Relaxed structures from a DFT study of cyclo[C(CHCH)CHCHCHCH] adsorbed on Ru(10-11)

They can include metastable forms and reference structures, such as a clean host or a free molecule. Learned potentials proposed many of the starting structures, and made any amorphous part.

A slab (C7H6Ru56), relaxed in rev-vdW-DF2 with the first 28 atoms held:
69
Lattice="9.7555 0 0 -4.8777 9.4871 0 0 0 22.5" pbc="T T F"
Ru 3.493 0 6
Ru 8.371 1.355 6
Ru 3.493 2.711 6
Ru -1.385 4.066 6
Ru 3.493 5.421 6
Ru -1.385 6.777 6
Ru 3.493 8.132 6
Ru 0.866 0 6.343
Ru 5.743 1.355 6.343
Ru 0.866 2.711 6.343
Ru 5.744 4.066 6.343
Ru 0.866 5.421 6.343
Ru 5.744 6.777 6.343
Ru 0.866 8.132 6.343
Ru 7.241 0 8.058
Ru 2.363 1.355 8.058
Ru 7.241 2.711 8.058
Ru 2.363 4.066 8.058
Ru -2.515 5.421 8.058
Ru 2.363 6.777 8.058
Ru -2.515 8.132 8.058
Ru 4.614 0 8.401
Ru -0.264 1.355 8.401
Ru 4.614 2.711 8.401
Ru -0.264 4.066 8.401
Ru 4.614 5.421 8.401
Ru -0.264 6.777 8.401
Ru 4.614 8.132 8.401
Ru 1.224 0.01 10.114
Ru 1.192 2.72 10.104
Ru 6.106 4.076 10.127
Ru 6.096 6.78 10.133
Ru 6.102 1.372 10.157
Ru 1.22 5.423 10.153
Ru 1.223 8.132 10.158
Ru 8.353 0.003 10.48
Ru 3.469 1.371 10.503
Ru 8.344 2.715 10.48
Ru 3.482 4.053 10.508
Ru -1.412 5.445 10.496
Ru 3.476 6.774 10.482
Ru -1.412 8.131 10.477
Ru 5.042 -0.001 12.107
Ru 0.138 1.361 12.133
Ru 0.158 4.046 12.14
Ru 5.033 5.438 12.142
Ru 5.003 8.134 12.126
Ru 5.001 2.712 12.244
Ru 0.16 6.785 12.207
Ru 7.286 1.395 12.431
Ru 7.233 4.053 12.412
Ru 2.378 5.398 12.415
Ru 2.413 8.122 12.442
Ru 2.301 0.001 12.492
Ru 2.328 2.719 12.543
Ru -2.552 6.756 12.493
C 3.899 2.483 13.959
C -0.978 7.055 14.235
C 0.389 7.61 14.242
C 0.294 9.087 14.192
C -1.143 9.434 14.165
C -1.945 8.184 14.281
C 3.185 1.288 14.358
H 3.927 3.305 14.689
H 5.859 0.233 14.762
H -1.177 6.135 14.788
H 1.162 7.119 14.842
H -2.785 8.142 14.979
H 2.432 1.377 15.155

A slab (C7H6Ru56), relaxed in rev-vdW-DF2 with the first 28 atoms held:
69
Lattice="9.7555 0 0 -4.8777 9.4871 0 0 0 22.5" pbc="T T F"
Ru 3.493 0 6
Ru 8.371 1.355 6
Ru 3.493 2.711 6
Ru -1.385 4.066 6
Ru 3.493 5.421 6
Ru -1.385 6.777 6
Ru 3.493 8.132 6
Ru 0.866 0 6.343
Ru 5.743 1.355 6.343
Ru 0.866 2.711 6.343
Ru 5.744 4.066 6.343
Ru 0.866 5.421 6.343
Ru 5.744 6.777 6.343
Ru 0.866 8.132 6.343
Ru 7.241 0 8.058
Ru 2.363 1.355 8.058
Ru 7.241 2.711 8.058
Ru 2.363 4.066 8.058
Ru -2.515 5.421 8.058
Ru 2.363 6.777 8.058
Ru -2.515 8.132 8.058
Ru 4.614 0 8.401
Ru -0.264 1.355 8.401
Ru 4.614 2.711 8.401
Ru -0.264 4.066 8.401
Ru 4.614 5.421 8.401
Ru -0.264 6.777 8.401
Ru 4.614 8.132 8.401
Ru 6.102 1.357 10.146
Ru 1.217 5.431 10.143
Ru 1.218 8.141 10.138
Ru 1.234 0.019 10.157
Ru 1.211 2.715 10.159
Ru 6.096 4.063 10.155
Ru 6.114 6.777 10.159
Ru 8.36 0.014 10.473
Ru 3.465 1.362 10.482
Ru 8.35 2.712 10.525
Ru 3.474 4.066 10.485
Ru -1.406 5.409 10.478
Ru 3.491 6.786 10.471
Ru -1.408 8.144 10.487
Ru 5.002 2.678 12.142
Ru 0.119 4.103 12.148
Ru 0.128 6.791 12.144
Ru 5.019 8.149 12.118
Ru 0.142 9.482 12.143
Ru 0.139 1.382 12.214
Ru 4.989 5.434 12.164
Ru 2.373 2.788 12.42
Ru 2.327 5.424 12.405
Ru 2.335 8.099 12.437
Ru 2.421 0.028 12.484
Ru 7.205 1.352 12.458
Ru 7.225 4.043 12.451
Ru -2.475 6.754 12.512
C 5.976 5.695 13.925
C 8.935 0.576 14.144
C 4.168 8.574 14.096
C -4.156 8.24 14.255
C 1.477 0.021 14.424
C 0.507 1.126 14.366
H 6.33 4.819 14.518
C -3.46 6.969 14.498
H 8.049 1.059 14.605
H 3.393 7.926 14.551
H 0.67 2.076 14.879
H 2.329 0.055 15.117
H -2.726 7.001 15.317

A slab (C7H6Ru56), relaxed in rev-vdW-DF2 with the first 28 atoms held:
69
Lattice="9.7555 0 0 -4.8777 9.4871 0 0 0 22.5" pbc="T T F"
Ru 3.493 0 6
Ru 8.371 1.355 6
Ru 3.493 2.711 6
Ru -1.385 4.066 6
Ru 3.493 5.421 6
Ru -1.385 6.777 6
Ru 3.493 8.132 6
Ru 0.866 0 6.343
Ru 5.743 1.355 6.343
Ru 0.866 2.711 6.343
Ru 5.744 4.066 6.343
Ru 0.866 5.421 6.343
Ru 5.744 6.777 6.343
Ru 0.866 8.132 6.343
Ru 7.241 0 8.058
Ru 2.363 1.355 8.058
Ru 7.241 2.711 8.058
Ru 2.363 4.066 8.058
Ru -2.515 5.421 8.058
Ru 2.363 6.777 8.058
Ru -2.515 8.132 8.058
Ru 4.614 0 8.401
Ru -0.264 1.355 8.401
Ru 4.614 2.711 8.401
Ru -0.264 4.066 8.401
Ru 4.614 5.421 8.401
Ru -0.264 6.777 8.401
Ru 4.614 8.132 8.401
Ru 1.204 5.438 10.096
Ru 1.218 8.133 10.107
Ru 1.238 0.009 10.164
Ru 6.104 1.356 10.153
Ru 1.219 2.72 10.151
Ru 6.103 4.076 10.155
Ru 6.117 6.776 10.183
Ru 3.474 1.373 10.475
Ru 8.348 2.727 10.482
Ru 3.481 4.097 10.501
Ru -1.404 5.423 10.469
Ru 3.484 6.779 10.503
Ru -1.4 8.146 10.47
Ru 3.495 9.476 10.484
Ru 5.05 0.013 12.11
Ru 0.148 1.377 12.137
Ru 5.011 2.688 12.137
Ru 0.162 4.086 12.132
Ru 0.177 6.772 12.1
Ru 4.99 5.408 12.19
Ru 4.992 8.162 12.163
Ru 7.234 1.379 12.425
Ru 2.349 2.707 12.429
Ru 7.257 4.028 12.418
Ru 2.371 0.072 12.529
Ru 2.339 5.424 12.532
Ru -2.399 6.744 12.488
Ru 2.35 8.187 12.506
C -2.08 8.244 14.05
C 4.808 5.682 14.348
C 5.49 6.975 14.338
C 4.495 8.027 14.303
C 3.358 5.934 14.385
C 3.162 7.402 14.368
H -1.099 8.386 14.527
C -2.846 7.157 14.57
H 4.697 9.01 14.732
H 5.255 4.81 14.832
H 2.707 5.3 15.005
H 2.372 7.843 14.993
H -2.381 6.467 15.287

A slab (C7H6Ru56), relaxed in rev-vdW-DF2 with the first 28 atoms held:
69
Lattice="9.7555 0 0 -4.8777 9.4871 0 0 0 22.5" pbc="T T F"
Ru 3.493 0 6
Ru 8.371 1.355 6
Ru 3.493 2.711 6
Ru -1.385 4.066 6
Ru 3.493 5.421 6
Ru -1.385 6.777 6
Ru 3.493 8.132 6
Ru 0.866 0 6.343
Ru 5.743 1.355 6.343
Ru 0.866 2.711 6.343
Ru 5.744 4.066 6.343
Ru 0.866 5.421 6.343
Ru 5.744 6.777 6.343
Ru 0.866 8.132 6.343
Ru 7.241 0 8.058
Ru 2.363 1.355 8.058
Ru 7.241 2.711 8.058
Ru 2.363 4.066 8.058
Ru -2.515 5.421 8.058
Ru 2.363 6.777 8.058
Ru -2.515 8.132 8.058
Ru 4.614 0 8.401
Ru -0.264 1.355 8.401
Ru 4.614 2.711 8.401
Ru -0.264 4.066 8.401
Ru 4.614 5.421 8.401
Ru -0.264 6.777 8.401
Ru 4.614 8.132 8.401
Ru 1.218 2.721 10.143
Ru 1.223 5.427 10.14
Ru 6.087 6.785 10.136
Ru 1.213 8.139 10.139
Ru 1.22 0.019 10.168
Ru 6.09 1.365 10.161
Ru 6.111 4.06 10.153
Ru 3.475 1.369 10.509
Ru 8.354 2.699 10.466
Ru 3.487 4.07 10.504
Ru -1.419 5.432 10.477
Ru 3.508 6.782 10.487
Ru -1.424 8.149 10.483
Ru 3.49 9.476 10.494
Ru 5.011 0.003 12.14
Ru 0.108 1.404 12.145
Ru 0.101 4.074 12.14
Ru 0.149 6.771 12.123
Ru 4.989 2.675 12.204
Ru 4.968 5.431 12.174
Ru 4.97 8.143 12.173
Ru 7.239 1.327 12.421
Ru 2.308 2.747 12.424
Ru 2.31 5.427 12.414
Ru -2.419 6.796 12.434
Ru 2.309 8.138 12.406
Ru 2.366 0.034 12.534
Ru 7.266 4.056 12.483
C 5.751 4.257 13.854
H 5.268 3.335 14.29
C 5.161 5.483 14.335
C 5.16 8.077 14.321
C 5.847 6.771 14.368
C -3.563 9.114 14.522
C -2.496 7.009 14.562
C -2.294 8.457 14.617
H 4.156 8.19 14.745
H 4.208 5.43 14.882
H 1.094 0.598 14.963
H -1.815 6.281 15.003
H -1.383 8.904 15.015

A slab (C7H6Ru56), relaxed in rev-vdW-DF2 with the first 28 atoms held:
69
Lattice="9.7555 0 0 -4.8777 9.4871 0 0 0 22.5" pbc="T T F"
Ru 3.493 0 6
Ru 8.371 1.355 6
Ru 3.493 2.711 6
Ru -1.385 4.066 6
Ru 3.493 5.421 6
Ru -1.385 6.777 6
Ru 3.493 8.132 6
Ru 0.866 0 6.343
Ru 5.743 1.355 6.343
Ru 0.866 2.711 6.343
Ru 5.744 4.066 6.343
Ru 0.866 5.421 6.343
Ru 5.744 6.777 6.343
Ru 0.866 8.132 6.343
Ru 7.241 0 8.058
Ru 2.363 1.355 8.058
Ru 7.241 2.711 8.058
Ru 2.363 4.066 8.058
Ru -2.515 5.421 8.058
Ru 2.363 6.777 8.058
Ru -2.515 8.132 8.058
Ru 4.614 0 8.401
Ru -0.264 1.355 8.401
Ru 4.614 2.711 8.401
Ru -0.264 4.066 8.401
Ru 4.614 5.421 8.401
Ru -0.264 6.777 8.401
Ru 4.614 8.132 8.401
Ru 6.081 1.372 10.094
Ru 6.097 4.067 10.11
Ru 1.226 0.01 10.155
Ru 1.24 2.709 10.183
Ru 1.237 5.43 10.164
Ru 6.104 6.777 10.153
Ru 1.219 8.141 10.152
Ru 8.357 0.031 10.501
Ru 3.474 1.356 10.468
Ru -1.395 2.713 10.504
Ru 3.478 4.08 10.47
Ru -1.384 5.41 10.483
Ru 3.474 6.795 10.473
Ru -1.408 8.148 10.481
Ru 5.041 0.021 12.132
Ru 5.053 2.706 12.102
Ru 5.049 5.434 12.111
Ru 0.146 6.799 12.136
Ru 5.01 8.109 12.138
Ru 0.11 1.342 12.188
Ru 0.117 4.093 12.165
Ru -2.523 6.801 12.425
Ru 2.349 8.127 12.429
Ru -2.499 9.451 12.417
Ru 7.216 1.359 12.534
Ru 2.477 2.677 12.489
Ru 7.228 4.122 12.507
Ru 2.367 5.493 12.528
C 2.766 4.183 14.056
C -0.098 1.613 14.347
C 0.575 2.91 14.33
C -0.428 3.955 14.306
C 8.207 1.854 14.401
C 8.001 3.319 14.383
H 3.74 4.33 14.545
C 1.995 3.096 14.567
H -0.23 4.941 14.728
H 0.361 0.744 14.829
H 7.565 1.214 15.025
H 7.205 3.758 15
H 2.454 2.409 15.292
